Relaxed structures from a DFT study of the intrinsic stacking fault on (111) in a random zinc-blende In0.25Al0.75P alloy

They can include metastable forms and reference structures, such as a clean host or a free molecule. Learned potentials proposed many of the starting structures, and made any amorphous part.

The alloy (54 Al, 18 In and 72 P atoms), relaxed in r2SCAN:
144
Lattice="11.8375 -6.8344 0 0 13.6687 0 -1.9729 1.1391 19.352" pbc="T T T"
In 7.91 -4.494 0.408
Al 5.91 -1.161 0.378
Al 9.906 -1.145 0.398
Al 7.904 2.18 0.421
Al 0.066 2.317 0.406
Al 3.898 2.266 0.422
Al 1.955 5.697 0.41
In 5.879 5.708 0.427
Al 0.016 9.071 0.434
Al 3.893 9.155 0.422
Al 1.956 12.523 0.422
In 9.928 5.699 0.455
P 5.907 -1.292 2.748
P 10.009 -1.229 2.787
P 0.01 2.282 2.816
P 7.982 2.308 2.777
P 3.821 2.372 2.775
P 2.02 5.709 2.813
P -0.006 9.07 2.835
P 3.94 9.118 2.828
P 1.793 12.436 2.804
P 7.942 -4.545 2.949
P 9.858 5.725 2.992
P 5.939 5.879 2.955
In 3.876 -0.017 3.591
Al 9.889 3.422 3.609
Al 1.924 3.468 3.643
Al 0.058 6.803 3.592
Al 1.947 10.195 3.595
Al 5.932 10.183 3.636
Al 9.914 -3.43 3.662
In 7.925 -0.065 3.655
Al -0.019 0.045 3.658
In 5.917 3.459 3.693
Al 3.93 6.88 3.671
Al 7.924 6.886 3.727
P 0.011 0.175 6.033
P 9.718 3.444 5.963
P 1.987 3.478 6.042
P 0.1 6.741 5.97
P 1.961 10.116 5.962
P 6.033 10.151 6.011
P 9.884 -3.385 6.06
P 3.893 0.142 6.113
P 3.98 6.825 6.071
P 7.929 6.852 6.096
P 7.741 -0.091 6.181
P 5.908 3.421 6.232
In 3.978 -2.282 6.827
Al 1.991 7.903 6.818
In -0.036 11.426 6.822
Al 9.866 -5.636 6.87
Al 7.897 -2.338 6.887
Al 5.859 1.148 6.933
In 9.878 1.087 6.873
Al 1.951 1.254 6.869
Al 0.014 4.539 6.856
Al 3.941 4.575 6.892
Al 7.868 4.6 6.87
Al 5.956 7.932 6.859
P 1.934 1.307 9.249
P 7.915 4.659 9.24
P 1.894 7.894 9.198
P 6.041 7.906 9.244
P 9.884 -5.662 9.263
P 7.891 -2.306 9.28
P 4.034 -2.217 9.335
P 5.784 1.08 9.291
P -0.022 4.549 9.254
P 3.959 4.577 9.284
P 9.965 1.045 9.401
P -0.111 11.338 9.353
Al 1.952 5.654 10.017
Al 7.92 -4.561 10.084
Al 9.855 -1.209 10.089
In 1.945 -1.07 10.149
Al 5.962 -1.142 10.119
Al -0.034 2.318 10.08
Al 3.91 2.316 10.093
In 7.869 2.271 10.09
Al 5.946 5.682 10.067
Al 9.844 5.757 10.074
Al 0.036 9.083 10.079
In 3.96 9.07 10.095
P 1.979 5.561 12.375
P 9.863 5.842 12.446
P 0.167 9.168 12.425
P 9.73 -1.228 12.467
P 5.912 -1.13 12.509
P -0.04 2.28 12.478
P 3.919 2.262 12.49
P 6.048 5.608 12.459
P 7.862 9.124 12.482
P 7.811 2.192 12.609
P 3.968 9.245 12.616
P 1.966 -1.074 12.688
Al 1.935 3.369 13.24
Al 9.832 -3.451 13.296
Al 5.954 -3.366 13.33
Al -0.03 0.042 13.322
Al 3.978 0.016 13.322
Al 7.857 -0.049 13.343
Al 5.887 3.366 13.287
In 9.903 3.446 13.291
In -0.023 6.796 13.301
In 3.971 6.814 13.312
Al 7.9 6.876 13.273
Al 2.003 10.32 13.372
P 5.904 3.27 15.646
P 1.826 3.466 15.606
P 5.952 -3.362 15.723
P 9.858 -3.405 15.691
P 4.057 -0.057 15.697
P 7.943 -0.019 15.735
P 7.878 6.954 15.656
P -0.155 13.588 15.694
P 10.008 3.321 15.813
P 0.014 6.832 15.841
P 3.929 6.966 15.836
P 1.972 10.28 15.751
Al 9.843 -5.652 16.507
Al 7.929 -2.268 16.516
In 1.938 1.104 16.532
Al 5.971 1.068 16.542
In 7.914 4.549 16.514
Al -0.049 4.565 16.533
Al 5.933 8.049 16.47
Al 3.957 11.378 16.502
Al 9.888 1.095 16.588
In 3.912 4.538 16.553
Al 1.939 8.037 16.571
Al 0.02 11.38 16.582
P 5.942 7.979 18.82
P 8.039 -2.214 18.897
P -1.847 1.23 18.895
P 0.03 4.582 18.933
P 1.837 8.067 18.944
P 3.821 11.439 18.885
P 5.934 1.069 18.953
P 9.87 1.132 18.98
P 7.893 4.419 19.043
P -0.038 11.413 18.98
P 1.96 1.131 19.087
P 3.943 4.401 19.077

The alloy (54 Al, 18 In and 72 P atoms), relaxed in r2SCAN:
144
Lattice="11.8375 -6.8344 0 0 13.6687 0 0 -2.2781 19.3525" pbc="T T T"
Al 7.87 -4.563 0.359
Al 5.912 -1.155 0.368
Al 9.871 -1.217 0.357
Al 2.026 -1.09 0.433
Al 0.044 2.276 0.389
Al 1.974 5.648 0.413
Al 5.864 5.747 0.441
In 9.881 5.787 0.446
In 0.076 9.087 0.438
Al 3.953 9.12 0.408
In 7.842 2.238 0.473
Al 3.906 2.291 0.474
P 7.874 -4.698 2.732
P 9.952 -1.092 2.724
P 5.818 -1.047 2.733
P 1.974 -1.134 2.836
P 0.144 2.192 2.782
P 1.959 5.656 2.819
P 5.914 5.708 2.844
P 3.785 9.029 2.793
P 3.978 2.299 2.86
P 7.907 2.442 2.99
P 9.913 5.716 2.979
P 0.003 9.132 2.981
In 9.895 -3.463 3.626
In 5.858 -3.421 3.594
Al 3.91 0.04 3.631
Al 2.015 3.396 3.608
Al 0.019 6.837 3.6
Al 3.915 6.786 3.586
Al 7.902 6.781 3.643
Al 0.049 -0.004 3.679
In 7.898 0.022 3.707
Al 5.901 3.467 3.686
Al 9.904 3.46 3.721
Al 1.959 10.29 3.653
P 11.684 0.019 5.956
P 3.967 0.054 6.034
P 2.065 3.33 5.982
P 3.926 6.701 5.956
P 8.004 6.74 6.017
P 1.985 10.422 6.03
P 5.867 -3.272 6.114
P 0.022 0.035 6.071
P 5.954 3.411 6.083
P 9.906 3.432 6.094
P 9.713 -3.504 6.16
P 7.883 -0.004 6.24
Al 3.961 4.491 6.819
In 1.927 8.005 6.821
In 5.944 7.971 6.821
Al 9.87 -5.747 6.885
Al 7.836 -2.275 6.939
Al 3.922 -2.166 6.871
Al 1.993 1.122 6.852
Al 5.915 1.155 6.891
Al 9.843 1.181 6.87
In 0.004 4.505 6.884
Al 7.933 4.517 6.859
Al 0.003 11.448 6.869
P 3.903 -2.112 9.25
P 1.953 1.134 9.25
P 9.887 1.239 9.241
P 3.864 4.482 9.197
P 8.018 4.491 9.244
P 9.865 -5.716 9.278
P 7.759 -2.339 9.296
P 5.933 1.158 9.283
P 6.004 8.04 9.328
P 0.018 11.424 9.263
P 0.096 4.466 9.411
P 1.855 7.921 9.354
Al 3.927 2.239 10.01
Al 7.934 -4.561 10.121
Al 11.831 -4.625 10.091
Al 1.937 -1.096 10.077
Al 5.881 -1.105 10.092
In 9.839 -1.145 10.107
Al 7.92 2.265 10.064
Al 11.811 2.341 10.079
Al 2.008 5.667 10.086
In 5.935 5.657 10.085
Al 9.895 5.697 10.081
In 3.913 9.177 10.147
P 3.96 2.142 12.365
P 2.147 5.747 12.434
P 7.884 -4.556 12.51
P 11.713 -4.646 12.47
P 5.89 -1.167 12.488
P 1.93 -1.135 12.474
P 8.025 2.186 12.456
P 11.827 2.422 12.453
P 9.838 5.712 12.479
P 9.782 -1.23 12.629
P 5.947 5.829 12.605
P 3.935 9.165 12.686
Al 3.909 -0.049 13.227
Al 11.805 -6.865 13.308
Al 9.831 -3.482 13.345
Al 5.946 -3.417 13.32
Al 7.85 -0.055 13.292
In 1.965 3.373 13.306
In 5.95 3.401 13.295
Al 9.864 3.471 13.275
In 0.045 6.859 13.301
Al 7.927 6.878 13.335
Al 1.94 10.295 13.307
Al 3.988 6.892 13.384
P 3.796 0.057 15.588
P 11.825 -6.82 15.708
P 6.022 -3.493 15.693
P 9.914 -3.462 15.736
P 7.854 -0.144 15.652
P 9.833 3.565 15.659
P 7.92 6.876 15.732
P 1.82 10.18 15.671
P 2.008 3.406 15.846
P 5.906 3.559 15.812
P 0.156 6.735 15.826
P 3.968 6.848 15.769
Al 7.938 -2.36 16.511
In 3.912 -2.301 16.503
Al 1.93 1.139 16.545
In 9.883 1.146 16.45
Al 7.881 4.632 16.521
Al 11.819 4.595 16.502
Al 5.945 7.953 16.545
Al 9.882 -5.711 16.552
In 5.863 1.146 16.55
Al 0.03 4.488 16.56
Al 3.932 4.602 16.604
Al 2.022 7.978 16.553
P 7.901 -2.42 18.901
P 0.138 -2.21 18.887
P 0.006 4.406 18.933
P 7.768 4.61 18.901
P 2.111 8.079 18.93
P 9.878 -5.765 18.957
P 3.978 -2.234 19.048
P 1.984 1.125 18.95
P 9.862 1.152 18.956
P 3.899 4.58 18.997
P 5.913 7.97 18.956
P 5.779 1.212 19.07

The alloy (54 Al, 18 In and 72 P atoms), relaxed in r2SCAN:
144
Lattice="11.8375 -6.8344 0 0 13.6687 0 1.9729 1.1391 19.3541" pbc="T T T"
In 11.853 -4.503 0.409
Al 5.937 -1.153 0.41
Al 9.835 -1.156 0.368
Al 7.868 2.246 0.421
Al 11.864 2.204 0.378
Al 2.017 5.685 0.395
Al 5.912 5.73 0.433
In 9.819 5.714 0.44
Al 3.957 9.09 0.42
Al 7.836 9.147 0.406
In 2.015 12.512 0.442
Al 3.993 2.325 0.475
P 9.846 -1.288 2.738
P 11.942 2.32 2.742
P 5.761 -1.235 2.797
P 7.784 2.356 2.775
P 2.123 5.603 2.786
P 5.972 5.725 2.831
P 3.936 9.082 2.823
P 7.884 9.117 2.816
P 3.947 2.285 2.867
P 11.886 -4.547 2.95
P 9.882 5.88 2.964
P 1.959 12.551 2.982
Al 9.875 -3.484 3.627
In 11.872 -0.055 3.629
In 7.829 -0.021 3.613
Al 5.884 3.469 3.64
Al 4.001 6.813 3.592
Al 5.896 10.196 3.589
Al 1.998 10.258 3.612
Al 3.929 0.031 3.65
Al 2.013 3.409 3.681
In 9.877 3.454 3.686
Al 7.879 6.889 3.683
Al 11.871 6.884 3.729
P 9.979 -3.516 6.005
P 3.958 0.166 6.029
P 5.939 3.478 6.04
P 4.043 6.744 5.969
P 5.906 10.115 5.958
P 1.828 10.275 5.965
P 7.84 0.141 6.128
P 1.99 3.45 6.073
P 7.93 6.829 6.079
P 11.878 6.851 6.098
P 11.687 -0.089 6.162
P 9.86 3.42 6.226
In 7.924 -2.286 6.826
Al 5.935 7.904 6.817
In 3.909 11.421 6.827
Al 11.839 -2.333 6.886
Al 9.811 1.148 6.931
Al 1.978 1.195 6.871
Al 5.894 1.253 6.87
Al 3.962 4.54 6.853
Al 7.891 4.573 6.889
Al 11.817 4.599 6.871
In 1.983 7.919 6.876
Al 9.906 7.935 6.859
P 11.86 4.657 9.241
P 5.832 7.896 9.194
P 9.989 7.907 9.243
P 11.835 -2.304 9.28
P 7.979 -2.217 9.332
P 9.73 1.077 9.288
P 1.992 1.17 9.265
P 5.874 1.306 9.251
P 3.921 4.549 9.253
P 7.903 4.574 9.28
P 2.069 7.881 9.405
P 3.83 11.338 9.359
Al 5.896 5.656 10.009
Al 11.867 -4.56 10.085
In 5.89 -1.073 10.149
Al 9.908 -1.143 10.119
Al 3.909 2.319 10.084
Al 7.856 2.312 10.088
In 11.811 2.27 10.096
Al 1.963 5.627 10.093
Al 9.89 5.68 10.059
Al 3.979 9.084 10.086
In 7.903 9.068 10.083
Al 1.947 12.592 10.084
P 5.927 5.567 12.366
P 9.992 5.602 12.448
P 4.114 9.173 12.434
P 11.812 -4.544 12.484
P 9.863 -1.136 12.508
P 3.904 2.281 12.483
P 7.868 2.252 12.484
P 1.844 5.613 12.474
P 1.965 12.678 12.459
P 11.751 2.19 12.616
P 7.915 9.241 12.599
P 5.916 -1.082 12.688
Al 5.889 3.373 13.218
Al 9.895 -3.376 13.319
Al 3.921 0.039 13.321
Al 7.93 0.005 13.321
Al 1.94 3.393 13.309
Al 9.826 3.365 13.291
In 3.931 6.802 13.309
In 7.923 6.815 13.299
Al 11.827 6.876 13.276
In 2.004 10.278 13.296
Al 11.802 -0.051 13.351
Al 5.961 10.312 13.379
P 5.784 3.481 15.577
P 9.878 -3.378 15.709
P 3.802 -0.085 15.691
P 8.011 -0.074 15.696
P 11.879 -0.021 15.746
P 9.832 3.278 15.652
P 1.955 3.443 15.709
P 11.782 6.954 15.661
P 7.881 6.969 15.817
P 2.102 10.148 15.819
P 5.941 10.265 15.762
P 3.97 6.842 15.851
Al 7.915 -2.296 16.54
Al 11.826 -2.277 16.516
In 5.904 1.122 16.489
Al 9.904 1.078 16.548
Al 1.93 1.167 16.451
Al 3.919 4.568 16.517
In 11.846 4.55 16.522
Al 9.849 8.06 16.525
Al 3.978 11.358 16.55
In 7.848 4.56 16.568
Al 1.994 7.916 16.596
Al 5.912 8.022 16.6
P 1.978 1.14 18.804
P 7.855 -2.263 18.949
P 11.713 -2.233 18.895
P 4.092 4.608 18.9
P 9.742 8.065 18.909
P 3.966 11.26 18.926
P 9.859 1.133 18.959
P 6.052 1.235 19.024
P 1.977 7.901 18.992
P 5.928 7.982 18.99
P 11.833 4.424 19.056
P 7.917 4.589 19.097

The alloy (54 Al, 18 In and 72 P atoms), relaxed in r2SCAN:
144
Lattice="11.8375 -6.8344 0 0 13.6687 0 0 -2.2781 19.3547" pbc="T T T"
Al 7.889 -2.23 0.307
In 9.877 -5.644 0.373
Al 3.972 -2.28 0.397
Al 5.886 1.101 0.445
Al 9.871 1.098 0.399
Al 1.993 1.161 0.418
Al 3.884 4.545 0.424
Al 0.037 4.598 0.392
Al 2.004 7.962 0.423
Al 5.89 7.982 0.395
In 0.07 11.379 0.423
In 7.82 4.545 0.455
P 7.899 -2.267 2.662
P 3.806 -2.189 2.77
P 1.919 1.149 2.818
P 5.797 1.197 2.824
P 9.977 1.215 2.774
P 3.946 4.536 2.815
P 0.127 4.618 2.785
P 5.938 7.817 2.79
P 2.015 8.012 2.832
P 9.874 -5.86 2.897
P 7.887 4.495 2.988
P 0.003 11.403 2.964
In 5.863 -3.425 3.586
Al 3.881 0.041 3.631
Al 2.008 3.403 3.598
Al 3.938 6.786 3.583
Al 0.042 6.872 3.572
Al 1.964 10.275 3.649
In 9.896 -3.443 3.65
Al 0.022 -0.015 3.703
In 7.899 0.045 3.671
Al 5.884 3.415 3.675
Al 9.895 3.417 3.676
Al 7.903 6.755 3.674
P 11.698 0.039 5.94
P 3.951 0.048 6.04
P 2.072 3.322 5.979
P 3.943 6.695 5.961
P 8.014 6.738 6.047
P 1.986 10.402 6.033
P 5.871 -3.27 6.111
P 0.011 0.029 6.095
P 5.954 3.388 6.078
P 9.902 3.413 6.063
P 9.719 -3.487 6.183
P 7.883 0.01 6.215
Al 3.969 4.481 6.815
Al 7.935 4.502 6.847
In 1.944 7.992 6.839
In 5.951 7.976 6.836
Al 9.871 -5.736 6.904
Al 7.835 -2.26 6.931
Al 3.919 -2.175 6.867
Al 1.985 1.118 6.863
Al 5.907 1.143 6.892
Al 9.846 1.178 6.861
In 0.02 4.522 6.876
Al 11.835 4.596 6.858
P 3.901 -2.117 9.248
P 9.889 1.237 9.231
P 3.87 4.476 9.196
P 8.022 4.482 9.233
P 9.866 -5.713 9.293
P 7.755 -2.334 9.29
P 1.95 1.131 9.259
P 5.93 1.151 9.284
P 6.009 8.038 9.341
P 0.014 11.415 9.254
P 0.104 4.468 9.404
P 1.862 7.916 9.368
Al 3.925 2.236 10.016
Al 7.936 -4.553 10.127
Al 11.832 -4.619 10.099
Al 1.932 -1.104 10.074
Al 5.877 -1.108 10.094
In 9.841 -1.146 10.092
Al 7.92 2.26 10.057
Al 11.811 2.337 10.077
In 5.942 5.649 10.083
Al 2.016 5.661 10.092
Al 9.894 5.692 10.079
In 3.919 9.178 10.158
P 3.952 2.146 12.374
P 8.023 2.193 12.446
P 11.831 2.426 12.449
P 2.151 5.747 12.44
P 11.71 -4.633 12.479
P 7.89 -4.544 12.517
P 5.886 -1.164 12.489
P 1.925 -1.14 12.472
P 9.838 5.712 12.478
P 9.783 -1.218 12.61
P 5.955 5.827 12.604
P 3.945 9.168 12.697
Al 3.9 -0.05 13.226
Al 11.804 -6.859 13.3
Al 5.954 -3.408 13.334
Al 7.851 -0.047 13.273
In 1.96 3.379 13.328
In 5.948 3.398 13.301
Al 9.865 3.467 13.272
In 0.044 6.863 13.291
Al 7.932 6.886 13.333
Al 1.946 10.289 13.314
Al 9.832 -3.456 13.351
Al 3.997 6.89 13.381
P 7.858 -0.13 15.627
P 3.781 0.048 15.586
P 11.819 -6.813 15.698
P 6.035 -3.486 15.712
P 9.91 -3.414 15.744
P 9.834 3.553 15.659
P 7.928 6.887 15.73
P 1.829 10.162 15.679
P 5.905 3.545 15.821
P 0.148 6.744 15.813
P 3.981 6.836 15.764
P 1.993 3.413 15.874
Al 9.888 -5.665 16.518
In 3.918 -2.31 16.504
Al 7.931 -2.317 16.535
Al 1.919 1.139 16.544
In 5.86 1.125 16.53
In 9.878 1.141 16.471
Al 7.884 4.637 16.494
Al 11.821 4.594 16.469
Al 2.027 7.945 16.543
Al 5.949 7.953 16.543
Al 0.026 4.521 16.593
Al 3.933 4.594 16.607
P 0.118 -2.215 18.83
P 9.893 -5.523 18.892
P 7.871 -2.238 18.935
P 1.954 1.131 18.944
P 7.79 4.62 18.854
P 2.127 7.895 18.912
P 5.932 7.98 18.946
P 3.937 -2.293 19.048
P 5.752 1.042 19.042
P 9.853 1.036 18.982
P 3.941 4.536 18.993
P 0.027 4.575 18.98

The alloy (54 Al, 18 In and 72 P atoms), relaxed in r2SCAN:
144
Lattice="11.8375 -6.8344 0 0 13.6687 0 1.9729 1.1391 19.3534" pbc="T T T"
In 9.87 -5.636 0.408
Al 7.891 -2.266 0.382
Al 11.857 -2.275 0.375
Al 5.877 1.103 0.431
Al 9.86 1.078 0.352
Al 1.996 1.165 0.42
Al 3.87 4.547 0.429
In 7.799 4.564 0.439
Al 2.019 7.956 0.403
Al 5.893 7.999 0.392
In 0.08 11.387 0.379
Al 4.004 11.374 0.442
P 9.864 1.143 2.699
P 7.912 -2.436 2.779
P 11.841 -2.443 2.756
P 1.962 1.15 2.822
P 5.786 1.231 2.798
P 3.882 4.57 2.826
P 2.098 8.04 2.794
P 5.937 7.953 2.792
P 3.999 11.416 2.846
P 11.966 4.646 2.904
P 9.867 7.903 2.948
P 7.752 4.639 2.964
Al 9.892 -3.496 3.623
In 11.873 -0.053 3.63
Al 3.915 0.032 3.613
In 7.831 -0.021 3.609
Al 1.968 3.393 3.639
Al 3.989 6.827 3.588
Al 5.923 10.195 3.584
Al 2.034 10.282 3.611
Al 5.829 3.458 3.669
In 9.87 3.459 3.704
Al 7.864 6.867 3.71
Al 11.882 6.869 3.684
P 9.996 -3.509 6.008
P 3.942 0.158 6.007
P 1.975 3.443 6.047
P 4.054 6.742 5.972
P 5.92 10.114 5.963
P 1.844 10.283 5.971
P 7.838 0.144 6.128
P 5.916 3.464 6.068
P 7.935 6.826 6.104
P 11.88 6.848 6.068
P 11.696 -0.082 6.167
P 9.858 3.423 6.244
In 7.936 -2.283 6.829
Al 5.941 7.905 6.827
In 3.924 11.421 6.838
Al 11.847 -2.325 6.89
Al 9.813 1.149 6.934
Al 1.97 1.191 6.857
Al 5.878 1.236 6.868
Al 3.943 4.535 6.85
Al 7.881 4.567 6.899
Al 11.824 4.603 6.863
In 1.996 7.926 6.879
Al 9.917 7.938 6.852
P 5.871 1.297 9.249
P 11.864 4.663 9.234
P 5.838 7.895 9.204
P 9.998 7.906 9.237
P 11.84 -2.298 9.282
P 7.986 -2.216 9.336
P 9.733 1.081 9.292
P 1.991 1.17 9.253
P 3.914 4.55 9.251
P 7.902 4.573 9.29
P 2.074 7.885 9.407
P 3.839 11.339 9.368
Al 5.892 5.652 10.014
Al 11.871 -4.557 10.08
Al 9.913 -1.138 10.124
Al 3.906 2.317 10.074
Al 7.851 2.309 10.089
In 11.815 2.278 10.094
Al 1.964 5.633 10.098
Al 9.893 5.681 10.059
Al 3.984 9.083 10.094
In 7.914 9.067 10.083
Al 1.951 12.593 10.078
In 5.897 -1.075 10.159
P 5.921 5.558 12.373
P 9.996 5.606 12.45
P 4.12 9.166 12.443
P 11.81 -4.541 12.477
P 9.862 -1.128 12.513
P 3.895 2.276 12.472
P 7.859 2.252 12.486
P 1.841 5.618 12.477
P 1.966 12.676 12.452
P 11.757 2.2 12.614
P 7.925 9.241 12.601
P 5.916 -1.086 12.697
Al 5.873 3.362 13.225
Al 9.902 -3.367 13.325
Al 3.917 0.038 13.315
Al 7.925 0.008 13.328
Al 1.937 3.393 13.299
Al 9.824 3.365 13.282
In 3.931 6.796 13.323
In 7.92 6.812 13.295
Al 11.838 6.883 13.273
In 2.016 10.281 13.305
Al 11.803 -0.039 13.351
Al 5.97 10.306 13.381
P 9.832 3.279 15.641
P 5.755 3.456 15.586
P 9.898 -3.362 15.718
P 3.797 -0.086 15.683
P 8.004 -0.068 15.705
P 11.885 0.005 15.745
P 1.952 3.447 15.695
P 11.808 6.973 15.659
P 7.887 6.963 15.815
P 2.124 10.164 15.832
P 5.96 10.255 15.763
P 3.973 6.831 15.867
Al 7.927 -2.293 16.539
Al 11.85 -2.247 16.51
In 5.888 1.099 16.516
Al 9.898 1.083 16.544
Al 1.953 1.189 16.47
In 7.829 4.543 16.523
Al 3.895 4.556 16.535
In 11.848 4.563 16.478
Al 9.861 8.062 16.49
Al 4.012 11.368 16.548
Al 2.006 7.932 16.596
Al 5.916 8.01 16.599
P 2.082 1.221 18.831
P 9.766 8.053 18.849
P 7.917 -2.268 18.942
P 11.845 -2.115 18.882
P 9.828 1.14 18.949
P 3.927 4.543 18.931
P 4.124 11.315 18.918
P 7.712 4.461 19.033
P 11.815 4.456 18.991
P 5.928 7.948 18.983
P 2.007 7.971 18.984
P 5.904 1.105 19.062

The alloy (54 Al, 18 In and 72 P atoms), relaxed in r2SCAN:
144
Lattice="11.8375 -6.8344 0 0 13.6687 0 -1.9729 1.1391 19.3517" pbc="T T T"
In 9.869 -5.621 0.41
Al 7.893 -2.266 0.36
Al 5.905 1.087 0.384
Al 9.88 1.08 0.426
Al 1.971 1.179 0.39
Al 0.007 4.583 0.399
Al 3.853 4.565 0.416
In 7.826 4.566 0.418
Al 2.003 7.944 0.403
Al 5.887 7.994 0.399
Al 4 11.34 0.424
In 0.074 11.38 0.44
P 7.905 -2.441 2.745
P 5.94 1.14 2.724
P 1.82 1.243 2.767
P 9.992 1.196 2.812
P -0.048 4.567 2.802
P 3.798 4.633 2.802
P 5.925 7.906 2.805
P 1.985 7.959 2.799
P 3.971 11.226 2.812
P 8.009 4.652 2.93
P 9.864 -5.684 2.952
P 0.059 11.434 2.989
In 3.876 -0.008 3.587
Al 9.913 3.443 3.639
Al 1.901 3.467 3.636
Al 0.049 6.818 3.59
Al 3.934 6.853 3.632
Al 1.989 10.188 3.626
Al 5.959 10.153 3.599
Al 9.871 -3.422 3.653
In 7.936 -0.065 3.655
Al -0.011 0.05 3.686
In 5.893 3.473 3.682
Al 7.904 6.877 3.686
P 9.726 3.444 5.994
P 1.983 3.469 6.042
P 0.109 6.74 5.974
P 4 6.812 6.046
P 1.982 10.103 5.994
P 6.058 10.144 5.989
P 9.872 -3.376 6.058
P 3.889 0.143 6.113
P 0.008 0.168 6.062
P 7.922 6.852 6.068
P 7.747 -0.086 6.184
P 5.9 3.426 6.226
In 4.005 -2.284 6.821
Al 2.011 7.887 6.818
Al 5.961 7.931 6.848
In -0.021 11.415 6.849
Al 9.854 -5.633 6.86
Al 7.897 -2.331 6.894
In 9.888 1.084 6.888
Al 1.949 1.25 6.881
Al 5.858 1.152 6.925
Al 0.01 4.536 6.85
Al 3.936 4.571 6.89
Al 7.863 4.605 6.861
P 7.912 4.665 9.232
P 1.898 7.886 9.197
P 6.042 7.907 9.233
P 9.876 -5.662 9.255
P 7.889 -2.301 9.285
P 4.043 -2.214 9.329
P 5.783 1.085 9.285
P 1.931 1.306 9.258
P -0.027 4.547 9.25
P 3.955 4.576 9.283
P 9.966 1.048 9.414
P -0.108 11.337 9.377
Al 1.948 5.648 10.02
Al 7.918 -4.559 10.081
Al 9.856 -1.208 10.095
Al 5.964 -1.134 10.122
Al -0.041 2.316 10.077
Al 3.909 2.316 10.095
In 7.867 2.279 10.089
Al 5.943 5.683 10.059
Al 9.839 5.759 10.076
Al 0.044 9.078 10.089
In 3.963 9.071 10.083
In 1.954 -1.072 10.155
P 1.978 5.556 12.378
P 6.049 5.606 12.45
P 0.18 9.163 12.436
P 9.737 -1.223 12.474
P 5.917 -1.126 12.511
P -0.048 2.276 12.475
P 3.916 2.256 12.493
P 9.857 5.842 12.451
P 7.864 9.123 12.477
P 7.81 2.201 12.609
P 3.979 9.244 12.601
P 1.974 -1.081 12.695
Al 1.928 3.362 13.236
Al 5.958 -3.366 13.321
Al 9.828 -3.447 13.299
Al -0.028 0.036 13.316
Al 3.982 0.012 13.335
Al 7.861 -0.04 13.34
Al 5.88 3.368 13.287
In 9.911 3.444 13.291
In -0.015 6.796 13.32
In 3.975 6.815 13.296
Al 7.89 6.879 13.276
Al 2.023 10.31 13.379
P 5.882 3.284 15.647
P 1.805 3.455 15.6
P 5.954 -3.361 15.712
P 9.84 -3.398 15.695
P 4.06 -0.062 15.714
P 7.941 0.001 15.729
P 7.853 6.962 15.663
P -0.154 13.58 15.684
P 10.015 3.325 15.815
P 3.935 6.967 15.816
P 2.008 10.263 15.76
P 0.022 6.835 15.863
Al 9.834 -5.659 16.473
Al 3.982 -2.294 16.53
Al 7.909 -2.247 16.504
In 1.936 1.094 16.528
Al 5.969 1.085 16.54
In 7.91 4.55 16.482
Al -0.062 4.563 16.531
In 3.879 4.551 16.537
Al 5.912 8.066 16.49
Al 0.054 11.365 16.55
Al 9.889 1.099 16.589
Al 1.964 8.019 16.591
P -1.88 1.2 18.836
P 5.821 8.061 18.849
P 3.976 -2.277 18.928
P 7.907 -2.108 18.875
P 5.92 1.143 18.942
P -0.037 4.561 18.925
P 0.155 11.307 18.921
P 9.888 1.142 18.976
P 7.888 4.437 18.997
P 1.977 7.96 18.973
P 1.951 1.097 19.079
P 3.766 4.471 19.052
